Relaxed crystal structures

SrCa2Ge2O7 (I4/mmm), relaxed in r2SCAN:
{"group": "I4/mmm", "cell": {"a": 3.769, "c": 19.272}, "sites": [["Sr", "2a", 0, 0, 0], ["Ca", "4e", 0, 0, 0.1858], ["Ge", "4e", 0, 0, 0.3995], ["O", "2b", 0, 0, 0.5], ["O", "4e", 0, 0, 0.3029], ["O", "8g", 0, 0.5, 0.0997]]}

SrY2Al2O7 (I4/mmm), relaxed in r2SCAN:
{"group": "I4/mmm", "cell": {"a": 3.694, "c": 19.493}, "sites": [["Sr", "2a", 0, 0, 0], ["Y", "4e", 0, 0, 0.1818], ["Al", "4e", 0, 0, 0.4038], ["O", "2b", 0, 0, 0.5], ["O", "4e", 0, 0, 0.2951], ["O", "8g", 0, 0.5, 0.1057]]}

SrCa2Mn2O7 (I4/mmm), relaxed in r2SCAN:
{"group": "I4/mmm", "cell": {"a": 3.738, "c": 19.368}, "sites": [["Sr", "2a", 0, 0, 0], ["Ca", "4e", 0, 0, 0.185], ["Mn", "4e", 0, 0, 0.3989], ["O", "2b", 0, 0, 0.5], ["O", "4e", 0, 0, 0.3023], ["O", "8g", 0, 0.5, 0.101]]}

BaSr2Ti2O7 (I4/mmm), no spin, relaxed in r2SCAN:
{"group": "I4/mmm", "cell": {"a": 3.945, "c": 20.525}, "sites": [["Ba", "2a", 0, 0, 0], ["Sr", "4e", 0, 0, 0.1848], ["Ti", "4e", 0, 0, 0.3997], ["O", "2b", 0, 0, 0.5], ["O", "4e", 0, 0, 0.3057], ["O", "8g", 0, 0.5, 0.0999]]}

SrLu2Al2O7 (I4/mmm), relaxed in r2SCAN:
{"group": "I4/mmm", "cell": {"a": 3.683, "c": 19.152}, "sites": [["Sr", "2a", 0, 0, 0], ["Lu", "4e", 0, 0, 0.1821], ["Al", "4e", 0, 0, 0.4015], ["O", "2b", 0, 0, 0.5], ["O", "4e", 0, 0, 0.2938], ["O", "8g", 0, 0.5, 0.1078]]}
